Relaxed surfaces of RbNaLi6Si8O20 (P2/m)

Miller indices refer to the conventional cell with roughly a = 5.1 Å, b = 9.0 Å, c = 10.2 Å, beta = 101.4°. A slab's termination, or an adsorbate's site, needn't be the most stable one. Unless it was free, the lattice is the bulk crystal's, which may come from another functional.

A (110) slab (18 Li, 3 Na, 60 O, 3 Rb and 24 Si atoms), relaxed in r2SCAN+rVV10 with the first 38 atoms held:
108
Lattice="10.1155 0 0 -1.0054 10.3225 0 0 0 28.9879" pbc="T T F"
O 7.237 0.577 12.309
O 6.759 5.708 12.319
Na 8.607 3.597 12.639
Rb 8.105 8.758 12.639
O 0.34 1.487 12.959
O -0.138 6.618 12.968
O 4.796 0.507 13.471
O 4.307 5.645 13.471
Li 3.55 1.923 13.56
Li 3.047 7.063 13.572
Si 6.345 0.703 13.679
Si 5.854 5.847 13.691
O 6.759 2.197 14.25
O 6.232 7.334 14.271
Si 0.754 1.17 14.527
Si 0.239 6.311 14.534
O 5.966 9.898 14.711
O 2.303 1.24 14.803
O 4.307 3.204 14.814
Li 3.047 4.796 14.819
O 6.497 4.767 14.766
O 1.787 6.389 14.823
O 3.791 8.352 14.834
Li 2.544 9.958 14.819
O -0.403 4.825 14.871
O -0.878 10.017 14.926
Si 5.854 3.281 15.103
Si 5.339 8.423 15.111
O -0.138 2.259 15.366
O -0.665 7.395 15.387
Si 0.239 3.745 15.946
Si -0.251 8.889 15.958
Li 3.047 2.53 16.065
Li 2.544 7.67 16.077
O 1.787 3.948 16.166
O 1.298 9.085 16.166
O 6.232 2.975 16.669
O 5.754 8.106 16.679
Rb 9.395 6.707 7.911
O 7.277 8.5 7.977
Na 8.652 10.271 8.306
O 0.465 4.281 8.585
O 0.457 9.274 8.587
O 5.359 3.373 8.854
Li 4.011 4.724 9.127
O 4.748 8.519 9.204
Si 6.325 8.66 9.208
Li 3.536 9.85 9.307
Si 6.651 3.588 9.65
O 7.294 5.022 9.914
O 6.713 10.203 9.867
Si 1.071 3.899 9.981
Si 0.792 9.045 10.103
O 2.684 3.975 10.175
Li 3.775 2.369 10.345
Li 3.533 7.612 10.411
O 5.258 0.949 10.488
O 0.565 2.385 10.514
O 7.413 2.464 10.496
O 4.82 5.832 10.473
O 6.863 7.615 10.469
O 0.167 7.552 10.587
O 2.328 9.152 10.553
Si 6.814 0.887 10.735
Si 6.343 6.128 10.753
O -0.082 10.123 11.077
O 0.376 4.887 11.184
Si 1.232 1.331 11.543
Li 3.437 5.186 11.572
Si 0.772 6.422 11.581
Li 3.994 0.165 11.69
O 2.769 1.61 11.848
O 2.316 6.628 11.869
Na 7.501 6.364 16.251
Rb 8.067 0.813 16.943
O 9.578 3.946 17.401
O 8.998 9.002 17.378
Li 2.545 4.789 17.629
Li 1.956 9.781 17.692
O 3.204 7.931 17.918
O 3.802 1.157 17.954
Si 4.777 8.196 18.008
Si 5.786 3.33 18.181
O 4.355 4.235 18.18
O 5.009 9.768 18.449
Li 3.068 2.691 18.892
Si 0.029 3.842 18.919
O 5.436 6.949 18.868
Si -0.693 9.072 18.937
Si 4.938 0.613 18.999
O 6.551 4.567 18.962
O 5.891 2.002 19.105
O 1.608 3.921 19.111
O 0.805 9.444 19.249
Si 5.141 5.41 19.321
O 9.476 2.457 19.516
O 9.002 7.622 19.619
O 8.421 10.2 19.634
Li 2.432 8.347 19.698
O 9.439 5.056 19.789
Si -0.064 6.499 20.017
Si -0.011 1.193 20.243
O 3.274 10.319 20.302
O 1.386 6.738 20.48
Li 2.515 5.163 20.606
O 4.297 5.26 20.615
Li 2.567 0.17 20.786
O 1.113 1.253 21.273

A (20-1) slab (30 Li, 5 Na, 100 O, 5 Rb and 40 Si atoms), relaxed in r2SCAN+rVV10 with the first 58 atoms held:
180
Lattice="9.0443 0 0 0 19.8589 0 0 0 28.4737" pbc="T T F"
O 0 1.845 12.674
O 4.522 11.817 12.727
O 1.393 4.143 12.814
O 7.651 4.143 12.814
O 3.108 14.083 12.8
O 5.936 14.083 12.8
Si 1.464 2.572 12.921
Si 7.58 2.572 12.921
Si 3.037 12.514 12.92
Si 6.008 12.514 12.92
Rb 4.522 0.273 13.019
Na 0 10.203 13.019
Si 3.037 7.891 13.117
Si 6.008 7.891 13.117
Si 1.464 17.833 13.117
Si 7.58 17.833 13.117
O 3.108 6.322 13.237
O 5.936 6.322 13.237
O 1.393 16.262 13.223
O 7.651 16.262 13.223
O 4.522 8.588 13.31
O 0 18.56 13.363
O 2.003 8.598 14.195
O 7.041 8.598 14.195
O 2.488 18.505 14.207
O 6.557 18.505 14.207
Li 1.911 5.306 14.286
Li 4.522 5.306 14.286
Li 7.133 5.306 14.286
Li 0 15.236 14.286
Li 2.587 15.236 14.286
Li 6.458 15.236 14.286
O 2.003 2.014 14.376
O 7.041 2.014 14.376
O 2.488 11.966 14.364
O 6.557 11.966 14.364
O 0 11.911 15.209
O 4.522 2.024 15.262
O 3.108 4.29 15.334
O 5.936 4.29 15.334
O 1.393 14.209 15.349
O 7.651 14.209 15.349
Si 3.037 2.721 15.455
Si 6.008 2.721 15.455
Si 1.464 12.638 15.455
Si 7.58 12.638 15.455
Na 0 0.41 15.553
Rb 4.522 10.339 15.553
Si 1.464 8.04 15.651
Si 7.58 8.04 15.651
Si 3.037 17.957 15.651
Si 6.008 17.957 15.651
O 1.393 6.469 15.757
O 7.651 6.469 15.757
O 3.108 16.388 15.772
O 5.936 16.388 15.772
O 4.522 18.654 15.844
O 0 8.767 15.897
Rb 4.609 0.074 7.95
O 2.674 5.43 7.941
O 6.248 5.402 7.968
O 1.806 15.304 7.968
O 7.26 15.304 7.971
Na 0.717 10.191 8.437
Li 2.07 3.773 8.586
Li 6.947 3.786 8.609
Li 2.412 13.641 8.583
Li 6.65 13.638 8.586
O 2.272 8.076 9.034
O 6.663 8.069 9.026
O 2.223 17.967 9.011
O 6.837 17.963 9.016
O 2.048 1.833 9.136
O 6.966 1.834 9.134
Si 2.888 6.468 9.07
Si 6.074 6.475 9.076
O 2.292 11.667 9.081
O 6.668 11.762 9.106
Si 1.605 16.376 9.073
Si 7.459 16.37 9.08
Li 4.524 4.483 9.164
Li 0.015 14.388 9.191
O 4.476 6.59 9.569
O 0.011 16.483 9.559
Na 9.036 0.981 9.902
O 4.514 1.607 10.242
O 3.124 3.909 10.248
Rb 4.565 10.249 10.162
Si 3 2.312 10.333
Si 6.027 2.31 10.344
O 5.903 3.905 10.278
O 9.043 11.439 10.335
O 1.416 13.787 10.284
O 7.711 13.796 10.321
O 7.135 6.247 10.439
Si 1.487 12.195 10.366
Si 7.548 12.201 10.355
O 1.856 6.234 10.452
Si 1.553 7.842 10.506
Si 7.431 7.865 10.47
O 9.02 8.259 10.513
O 2.626 16.156 10.46
O 6.433 16.151 10.463
Si 2.932 17.771 10.493
Si 6.122 17.764 10.495
O 4.528 18.145 10.519
O 2.377 8.509 11.698
O 6.64 8.519 11.694
O 2.122 18.446 11.692
O 6.929 18.447 11.691
O 2.445 1.874 11.814
O 6.601 1.864 11.815
Li 2.738 5.033 11.776
Li 6.309 5.04 11.78
O 2.098 11.733 11.82
O 6.958 11.74 11.827
Li 1.769 14.977 11.778
Li 7.286 14.968 11.784
Li 4.524 14.831 11.947
Li 0.001 4.91 11.961
O 2.01 18.732 16.638
O 7.034 18.732 16.638
O 2.515 8.743 16.659
O 6.529 8.743 16.659
O 2.358 2.133 16.836
O 6.687 2.132 16.836
Li 0 5.774 16.839
O 2.156 12.036 16.828
O 6.891 12.036 16.829
Li 1.771 15.516 16.847
Li 7.273 15.516 16.847
Li 4.522 15.717 16.844
Li 2.74 5.606 16.851
Li 6.304 5.606 16.851
O 0 2.394 18.006
O 4.523 12.3 18.006
Si 1.576 2.776 18.094
Si 7.468 2.776 18.094
O 1.843 4.409 18.072
O 7.201 4.409 18.072
Si 2.941 12.685 18.089
Si 6.105 12.685 18.089
O 2.675 14.314 18.066
O 6.37 14.315 18.066
Si 3.015 8.348 18.206
Si 6.029 8.348 18.206
O 1.362 16.699 18.201
O 7.683 16.699 18.201
Si 1.485 18.304 18.175
Si 7.559 18.304 18.174
O 0 19.038 18.183
O 3.15 6.747 18.265
O 5.894 6.747 18.264
O 4.522 9.049 18.281
O 0 14.045 18.846
O 4.522 4.127 18.883
O 1.954 8.774 19.311
O 7.091 8.774 19.311
Si 2.943 4.233 19.427
Si 6.101 4.233 19.427
Na 0 9.874 19.356
Si 1.569 14.129 19.418
Si 7.476 14.129 19.418
Li 0 16.139 19.398
O 2.461 18.71 19.354
O 6.583 18.709 19.353
O 2.393 2.627 19.504
O 6.651 2.627 19.504
Li 4.522 6.224 19.482
O 2.113 12.522 19.49
O 6.932 12.522 19.49
Rb 4.522 0.506 19.709
Li 2.405 16.866 19.943
Li 6.64 16.866 19.943
Li 2.075 6.927 19.977
Li 6.969 6.927 19.977
O 1.736 15.205 20.518
O 7.309 15.205 20.518
O 2.773 5.284 20.551
O 6.272 5.284 20.551
